Relaxed structures from a DFT study of these cases:
- solid Cu4(hmds)2(C7H16N3)2 (C7H16N3 has SMILES CCN(CC)C(=[N-])N(C)C); molecular crystal, 2 formula units per primitive cell
- gaseous Cu4(hmds)2(C7H16N3)2 (C7H16N3 has SMILES CCN(CC)C(=[N-])N(C)C); 2 formula units per primitive cell

They can include metastable forms, forms that only their symmetry keeps from distorting, and reference structures, such as a clean host or a free molecule. Many lattices were held, and may come from another functional.

The crystal (Cu2Si2C13H34N4), relaxed in rev-vdW-DF2 with the lattice free:
{"group": "Pc", "cell": {"a": 13.701, "b": 8.846, "c": 19.979, "beta": 121.76}, "sites": [["C", "2a", 0.1259, 0.3821, 0.305], ["C", "2a", 0.1269, 0.0044, 0.8615], ["C", "2a", 0.1535, 0.1863, 0.1887], ["C", "2a", 0.1773, 0.3863, 0.9959], ["C", "2a", 0.2092, 0.2514, 0.5866], ["C", "2a", 0.2677, 0.4281, 0.081], ["C", "2a", 0.2808, 0.1688, 0.8163], ["C", "2a", 0.2842, 0.3009, 0.555], ["C", "2a", 0.3247, 0.4393, 0.2828], ["C", "2a", 0.378, 0.0753, 0.9858], ["C", "2a", 0.4406, 0.4771, 0.5856], ["C", "2a", 0.4407, 0.0369, 0.2138], ["C", "2a", 0.5473, 0.4305, 0.2214], ["C", "2a", 0.5768, 0.1595, 0.7338], ["C", "2a", 0.5905, 0.3289, 0.1276], ["C", "2a", 0.6349, 0.0461, 0.3324], ["C", "2a", 0.6506, 0.3662, 0.9327], ["C", "2a", 0.7728, 0.0774, 0.6255], ["C", "2a", 0.794, 0.0506, 0.3072], ["C", "2a", 0.8342, 0.0275, 0.4434], ["C", "2a", 0.8451, 0.2093, 0.3184], ["C", "2a", 0.8517, 0.3151, 0.1007], ["C", "2a", 0.8554, 0.3612, 0.7256], ["C", "2a", 0.8859, 0.4986, 0.9851], ["C", "2a", 0.9455, 0.0564, 0.968], ["C", "2a", 0.9834, 0.245, 0.6488], ["Cu", "2a", 0.3948, 0.2817, 0.4554], ["Cu", "2a", 0.4628, 0.1326, 0.3683], ["Cu", "2a", 0.6054, 0.3955, 0.5444], ["Cu", "2a", 0.6738, 0.2445, 0.459], ["H", "2a", 0.0296, 0.3529, 0.6591], ["H", "2a", 0.0359, 0.1738, 0.7011], ["H", "2a", 0.0627, 0.3039, 0.3042], ["H", "2a", 0.0627, 0.0247, 0.2998], ["H", "2a", 0.0784, 0.4699, 0.2601], ["H", "2a", 0.0933, 0.1003, 0.1861], ["H", "2a", 0.1021, 0.1145, 0.8742], ["H", "2a", 0.1028, 0.2682, 0.141], ["H", "2a", 0.1137, 0.477, 0.9654], ["H", "2a", 0.1213, 0.0815, 0.3994], ["H", "2a", 0.1303, 0.2844, 0.995], ["H", "2a", 0.1318, 0.3219, 0.5642], ["H", "2a", 0.1711, 0.4391, 0.3628], ["H", "2a", 0.1801, 0.1342, 0.5681], ["H", "2a", 0.2136, 0.1295, 0.1758], ["H", "2a", 0.218, 0.3621, 0.962], ["H", "2a", 0.2256, 0.4564, 0.1136], ["H", "2a", 0.2322, 0.303, 0.4895], ["H", "2a", 0.2342, 0.1362, 0.7537], ["H", "2a", 0.2414, 0.2737, 0.8213], ["H", "2a", 0.2573, 0.2552, 0.6515], ["H", "2a", 0.2716, 0.4748, 0.7382], ["H", "2a", 0.3239, 0.3307, 0.1108], ["H", "2a", 0.3523, 0.2169, 0.571], ["H", "2a", 0.3641, 0.1945, 0.9949], ["H", "2a", 0.3668, 0.0059, 0.0271], ["H", "2a", 0.3702, 0.1953, 0.8344], ["H", "2a", 0.3752, 0.4972, 0.34], ["H", "2a", 0.3857, 0.3925, 0.2682], ["H", "2a", 0.3885, 0.0317, 0.7301], ["H", "2a", 0.4052, 0.023, 0.1501], ["H", "2a", 0.433, 0.156, 0.2257], ["H", "2a", 0.4681, 0.0633, 0.002], ["H", "2a", 0.4825, 0.4926, 0.2268], ["H", "2a", 0.5161, 0.2407, 0.735], ["H", "2a", 0.5565, 0.3106, 0.0647], ["H", "2a", 0.5612, 0.1595, 0.6736], ["H", "2a", 0.5649, 0.3219, 0.2527], ["H", "2a", 0.5889, 0.3303, 0.9493], ["H", "2a", 0.6054, 0.4446, 0.8825], ["H", "2a", 0.6089, 0.218, 0.1573], ["H", "2a", 0.6282, 0.4973, 0.2508], ["H", "2a", 0.6645, 0.1988, 0.7751], ["H", "2a", 0.6724, 0.3926, 0.1529], ["H", "2a", 0.6749, 0.2648, 0.9124], ["H", "2a", 0.69, 0.0858, 0.6222], ["H", "2a", 0.7222, 0.0379, 0.2462], ["H", "2a", 0.7569, 0.0162, 0.5726], ["H", "2a", 0.7747, 0.3562, 0.7253], ["H", "2a", 0.7821, 0.2964, 0.3098], ["H", "2a", 0.7928, 0.2797, 0.1196], ["H", "2a", 0.7933, 0.0217, 0.9734], ["H", "2a", 0.8316, 0.0081, 0.6773], ["H", "2a", 0.8484, 0.4208, 0.4356], ["H", "2a", 0.8535, 0.1471, 0.4633], ["H", "2a", 0.8584, 0.0353, 0.8164], ["H", "2a", 0.8701, 0.2293, 0.275], ["H", "2a", 0.8766, 0.2128, 0.0815], ["H", "2a", 0.8819, 0.4806, 0.7321], ["H", "2a", 0.9074, 0.3946, 0.9651], ["H", "2a", 0.922, 0.3002, 0.7784], ["H", "2a", 0.9223, 0.2251, 0.3775], ["H", "2a", 0.9277, 0.1726, 0.9447], ["H", "2a", 0.9301, 0.3601, 0.1524], ["H", "2a", 0.9669, 0.4525, 0.533], ["H", "2a", 0.9793, 0.1893, 0.598], ["H", "2a", 0.9966, 0.0001, 0.9474], ["H", "2a", 0.9987, 0.0627, 0.0327], ["N", "2a", 0.3213, 0.1592, 0.3635], ["N", "2a", 0.3417, 0.445, 0.5875], ["N", "2a", 0.4691, 0.407, 0.5416], ["N", "2a", 0.5065, 0.4063, 0.1384], ["N", "2a", 0.5601, 0.0089, 0.7562], ["N", "2a", 0.601, 0.1162, 0.3736], ["N", "2a", 0.7457, 0.3761, 0.5477], ["N", "2a", 0.7507, 0.0171, 0.359], ["Si", "2a", 0.2329, 0.286, 0.287], ["Si", "2a", 0.2774, 0.016, 0.8806], ["Si", "2a", 0.7822, 0.4566, 0.0178], ["Si", "2a", 0.8363, 0.2707, 0.6336]]}

A free molecule (26 C, 4 Cu, 68 H, 8 N and 4 Si atoms), relaxed in rev-vdW-DF2:
110
pbc="F F F"
H -1.473 4.011 4.436
H 0.184 3.464 4.836
H -1.158 3.155 5.977
H 0.726 0.968 4.385
H -0.704 -0.099 4.281
H -0.372 0.807 5.794
H -0.388 -3.573 -2.433
H -0.613 -4.116 -4.128
H -1.18 -2.493 -3.618
H 2.067 -2.015 -5.441
H 0.297 -1.848 -5.649
H 1.07 -3.451 -5.828
H -4.375 0.673 3.373
H -5.348 1.821 2.42
H -5.65 1.639 4.163
H -3.359 5.301 1.83
H -4.891 4.393 1.71
H -3.978 4.779 0.241
H 4.91 -3.295 -1.678
H 4.701 -4.826 -2.558
H 3.342 -4.141 -1.627
H 4.858 -0.263 -4.366
H 5.519 0.398 -2.847
H 5.812 -1.299 -3.268
H -4.331 3.74 3.752
H -3.412 2.572 4.707
H -2.133 3.295 0.836
H -3.637 2.373 0.868
H 3.051 -3.784 -4.097
H 4.581 -2.902 -4.174
H 4.016 -1.102 -1.508
H 3.127 0.042 -2.516
H 2.6 -0.428 4.652
H 4.276 -0.501 4.055
H 3.504 -1.96 4.712
H 0.757 -2.924 1.625
H 0.362 -2.098 3.149
H 1.413 -3.539 3.166
H 3.677 -3.01 0.627
H 4.291 -3.455 2.239
H 4.953 -2.034 1.393
H 3.551 1.814 3.724
H 2.247 2.771 2.978
H 3.949 3.229 2.72
H 5.238 0.198 0.068
H 5.57 0.308 1.814
H 5.725 1.752 0.79
H 1.666 2.652 -0.041
H 2.824 1.868 -1.138
H 3.316 3.309 -0.211
H -2.317 -2.317 1.013
H -1.948 -3.231 -0.467
H -3.504 -3.483 0.369
H -5.513 0.155 -0.447
H -4.667 -0.315 1.047
H -5.757 -1.47 0.24
H -3.485 -2.546 -3.155
H -4.84 -1.391 -3.103
H -4.963 -2.941 -2.245
H -4.369 2.806 -3.084
H -4.474 2.37 -1.361
H -5.102 1.261 -2.604
H -3.109 -0.329 -4.471
H -1.386 0.121 -4.434
H -2.602 1.295 -4.998
H -0.261 2.07 -2.336
H -1.363 3.252 -3.092
H -1.368 3.023 -1.324
C -1.649 1.938 2.925
C 1.638 -1.976 -2.906
N -1.171 1.942 4.243
N 0.93 -2.751 -3.836
N -2.732 2.815 2.75
N 3.006 -1.895 -3.213
N -1.144 1.205 1.985
N 1.085 -1.406 -1.884
C -0.893 3.209 4.908
C -0.334 0.85 4.692
C -0.381 -3.252 -3.483
C 1.103 -2.505 -5.262
C -4.862 1.661 3.394
C -3.875 4.487 1.297
C 4.199 -3.889 -2.272
C 5.065 -0.492 -3.308
C -3.841 2.754 3.714
C -3.082 3.187 1.383
C 3.726 -3.14 -3.52
C 3.78 -0.842 -2.563
C 3.325 -1.054 4.108
C 1.164 -2.622 2.605
C 4.03 -2.603 1.588
C 3.262 2.372 2.82
C 5.127 0.84 0.956
C 2.727 2.377 -0.166
C -2.755 -2.723 0.086
C -5.008 -0.679 0.065
C -4.271 -2.124 -2.509
C -4.291 1.969 -2.37
C -2.409 0.495 -4.263
C -1.275 2.5 -2.289
N 2.307 -0.13 1.418
N -2.377 -0.104 -1.3
Si 2.695 -1.545 2.398
Si 3.323 1.305 1.264
Si -3.56 -1.36 -0.935
Si -2.588 1.166 -2.507
Cu 0.543 0.503 1.745
Cu -1.773 0.597 0.362
Cu 1.723 -0.766 -0.278
Cu -0.638 -0.822 -1.584

A free molecule (26 C, 4 Cu, 68 H, 8 N and 4 Si atoms), relaxed in rev-vdW-DF2:
110
pbc="F F F"
H -3.472 4.601 -2.19
H -3.732 4.578 -0.42
H -5.108 4.295 -1.528
H -3.821 2.254 0.715
H -4.199 0.897 -0.386
H -5.38 2.23 -0.173
H 0.922 -4.185 0.474
H 2.253 -5.367 0.256
H 2.248 -3.833 -0.672
H 4.67 -3.399 2.158
H 4.601 -3.707 0.397
H 4.352 -5.053 1.548
H -3.792 0.547 -4.108
H -2.679 1.028 -5.414
H -4.425 1.336 -5.578
H 0.03 3.437 -2.006
H -0.407 4.699 -3.191
H 0.972 3.609 -3.51
H 1.181 -2.53 5.454
H 1.5 -4.27 5.657
H 0.67 -3.68 4.191
H 3.489 0.094 1.912
H 3.698 1.076 3.386
H 4.784 -0.309 3.074
H -3.231 3.466 -4.954
H -4.357 2.957 -3.684
H -0.555 1.658 -3.73
H -1.061 2.946 -4.846
H 3.07 -4.248 3.719
H 3.608 -3.088 4.944
H 3.078 -0.923 4.792
H 1.759 -0.451 3.698
H -4.045 1.861 3.003
H -3.205 2.03 4.564
H -4.39 0.727 4.332
H -2.28 -1.922 1.793
H -3.56 -0.789 1.304
H -3.771 -1.792 2.763
H -0.821 -1.523 4.479
H -2.332 -1.196 5.363
H -0.992 -0.025 5.424
H -1.746 4.044 1.533
H -0.955 4.873 2.897
H -2.357 3.816 3.19
H 1.015 1.613 4.776
H -0.517 2.363 5.286
H 0.86 3.387 4.828
H 0.931 2.926 0.625
H 2.001 2.054 1.744
H 1.707 3.799 1.973
H -1.33 -2.478 -5.265
H -0.166 -1.137 -5.393
H -1.639 -0.945 -4.413
H 1.794 -4.119 -2.943
H 1.919 -3.32 -4.53
H 0.627 -4.502 -4.231
H -1.961 -2.332 -1.68
H -0.811 -3.596 -1.187
H -1.852 -3.849 -2.613
H 3.254 0.741 -4.938
H 1.481 0.892 -4.843
H 2.223 -0.652 -5.331
H 3.738 -2.43 -3.227
H 4.008 -1.774 -1.594
H 4.797 -1.018 -3
H 2.905 0.922 -0.728
H 3.739 1.665 -2.119
H 2 1.959 -1.851
C -2.54 2.22 -1.932
C 2.28 -2.481 1.939
N -3.745 2.684 -1.378
N 2.733 -3.699 1.405
N -2.326 2.727 -3.222
N 2.82 -2.231 3.209
N -1.734 1.419 -1.314
N 1.459 -1.694 1.322
C -4.03 4.114 -1.382
C -4.308 1.981 -0.245
C 2.002 -4.294 0.307
C 4.163 -3.98 1.379
C -3.586 1.321 -4.865
C -0.04 3.667 -3.08
C 1.463 -3.451 4.921
C 3.748 0.053 2.981
C -3.424 2.687 -4.197
C -0.976 2.686 -3.779
C 2.81 -3.303 4.213
C 2.789 -0.867 3.73
C -3.589 1.3 3.834
C -3.037 -1.216 2.175
C -1.527 -0.73 4.77
C -1.443 3.933 2.588
C 0.328 2.452 4.584
C 1.236 2.844 1.682
C -0.851 -1.656 -4.706
C 1.21 -3.686 -3.77
C -1.263 -3.097 -2.06
C 2.328 0.212 -4.655
C 3.868 -1.501 -2.653
C 2.794 1.199 -1.79
N -0.99 0.954 2.325
N 0.895 -1.049 -2.322
Si -2.243 0.116 3.243
Si -0.246 2.487 2.786
Si 0.038 -2.328 -3.184
Si 2.413 -0.314 -2.844
Cu -1.429 1.138 0.483
Cu -0.413 0.251 -1.849
Cu 0.301 -0.363 1.852
Cu 1.13 -1.439 -0.475
